Relaxed structures from a DFT study of the gas-phase reaction Ti(N(CH3)2)4 + Si(OH)(NH2)3 → Ti(OSi(NH2)3)(N(CH3)2)3 + HN(CH3)2; second reactant: a molecular model of a silanol on nitride, surface modeled: silicon nitride

They can include metastable forms and fragments. Learned potentials proposed many of the starting structures.

A free molecule (6 C, 24 H, 6 N, 1 O, 1 Si and 1 Ti atoms, singlet), relaxed in ωB97X-D3(BJ):
39
pbc="F F F"
Ti 0.039 0.28 -0.407
C 1.721 1.251 1.665
H 1.541 2.131 2.314
H 1.176 0.398 2.104
H 2.803 1.018 1.706
N 1.278 1.5 0.305
C 1.945 2.616 -0.329
H 1.576 2.742 -1.357
H 3.042 2.466 -0.368
H 1.761 3.56 0.221
C 0.961 0.128 -3.071
H 1.478 0.943 -3.614
H 0.598 -0.603 -3.819
H 1.711 -0.387 -2.446
N -0.119 0.637 -2.246
C -1.165 1.302 -2.988
H -1.625 0.63 -3.739
H -1.953 1.645 -2.303
H -0.777 2.186 -3.532
C -2.708 -0.269 0.018
H -2.341 -1.029 -0.694
H -3.129 -0.808 0.89
H -3.542 0.27 -0.474
N -1.635 0.631 0.397
C -2.033 1.651 1.34
H -2.416 1.212 2.283
H -2.835 2.295 0.93
H -1.173 2.291 1.586
N -0.26 -1.732 2.416
H -0.371 -2.199 3.303
H -1.057 -1.153 2.197
Si 0.561 -2.53 1.121
N -0.046 -3.996 0.464
H -0.156 -4.82 1.032
H -0.701 -3.971 -0.301
N 2.069 -2.956 1.81
H 2.697 -3.562 1.307
H 2.561 -2.3 2.396
O 0.525 -1.468 -0.116

The products' complex (8 C, 31 H, 7 N, 1 O, 1 Si and 1 Ti atoms, singlet), relaxed in ωB97X-D3(BJ):
49
pbc="F F F"
Ti 0.238 0.024 0.234
C 2.148 -0.461 2.416
H 3.187 -0.108 2.568
H 1.472 0.286 2.858
H 2.03 -1.4 2.995
N 1.851 -0.651 1.013
C 2.66 -1.687 0.411
H 2.305 -1.927 -0.603
H 3.73 -1.402 0.343
H 2.614 -2.629 0.994
C 0.826 1.114 -2.765
H 1.421 1.285 -3.682
H 0.437 2.082 -2.419
H -0.022 0.456 -2.996
N 1.623 0.517 -1.69
C 2.798 1.327 -1.369
H 3.455 1.485 -2.244
H 3.365 0.848 -0.561
H 2.458 2.309 -1.01
C 0.71 2.822 1.163
H 1.607 2.332 1.572
H 0.117 3.213 2.016
H 1.046 3.699 0.574
N -0.049 1.895 0.359
C -1.245 2.468 -0.222
H -1.926 2.869 0.556
H -1.808 1.704 -0.782
H -1.011 3.302 -0.913
C -1.601 0.386 2.669
H -1.537 1.444 2.383
H -2.675 0.127 2.781
H -1.147 0.277 3.677
N -0.945 -0.443 1.689
C -1.033 -1.85 2.025
H -0.619 -2.061 3.032
H -0.466 -2.457 1.301
H -2.08 -2.216 2.017
N -1.938 -3.27 -1.508
H -2.752 -3.803 -1.774
H -1.439 -3.717 -0.754
Si -1.976 -1.55 -1.576
N -3.108 -0.642 -0.647
H -4.098 -0.804 -0.748
H -2.844 -0.458 0.312
N -2.41 -1.213 -3.2
H -2.742 -0.304 -3.477
H -2.034 -1.745 -3.968
O -0.51 -1.069 -1.062
H 1.916 -0.406 -1.989

The reactants' complex (8 C, 31 H, 7 N, 1 O, 1 Si and 1 Ti atoms, singlet), relaxed in ωB97X-D3(BJ):
49
pbc="F F F"
Ti -0.064 0.408 -0.967
C 2.851 -0.17 -0.669
H 3.388 -0.593 -1.542
H 2.875 0.927 -0.757
H 3.426 -0.457 0.235
N 1.482 -0.639 -0.608
C 1.378 -2.081 -0.483
H 0.324 -2.397 -0.463
H 1.875 -2.595 -1.33
H 1.841 -2.45 0.453
C -1.701 0.653 -3.258
H -2.399 -0.134 -3.605
H -1.538 1.354 -4.099
H -2.207 1.213 -2.452
N -0.452 0.091 -2.779
C 0.27 -0.661 -3.78
H -0.327 -1.516 -4.156
H 1.204 -1.054 -3.354
H 0.528 -0.03 -4.653
C 0.752 2.673 0.531
H 0.728 1.835 1.249
H 0.085 3.466 0.922
H 1.785 3.075 0.526
N 0.346 2.237 -0.792
C 0.371 3.291 -1.781
H -0.312 4.119 -1.51
H 0.067 2.899 -2.763
H 1.386 3.722 -1.887
C -2.533 -1.126 -0.459
H -2.026 -1.744 -1.217
H -2.889 -1.801 0.341
H -3.423 -0.67 -0.936
N -1.625 -0.114 0.065
C -2.282 0.752 1.031
H -3.132 1.301 0.579
H -1.575 1.492 1.431
H -2.677 0.173 1.888
N 0.846 -2.837 3.984
H 1.006 -3.638 3.396
H 1.422 -2.839 4.809
Si 0.209 -1.39 3.325
N 1.223 -0.18 2.627
H 1.911 0.288 3.197
H 1.554 -0.324 1.682
N -0.496 -0.586 4.665
H -1.062 -1.102 5.32
H -0.794 0.372 4.58
O -0.721 -1.933 2.088
H -0.897 -1.281 1.377
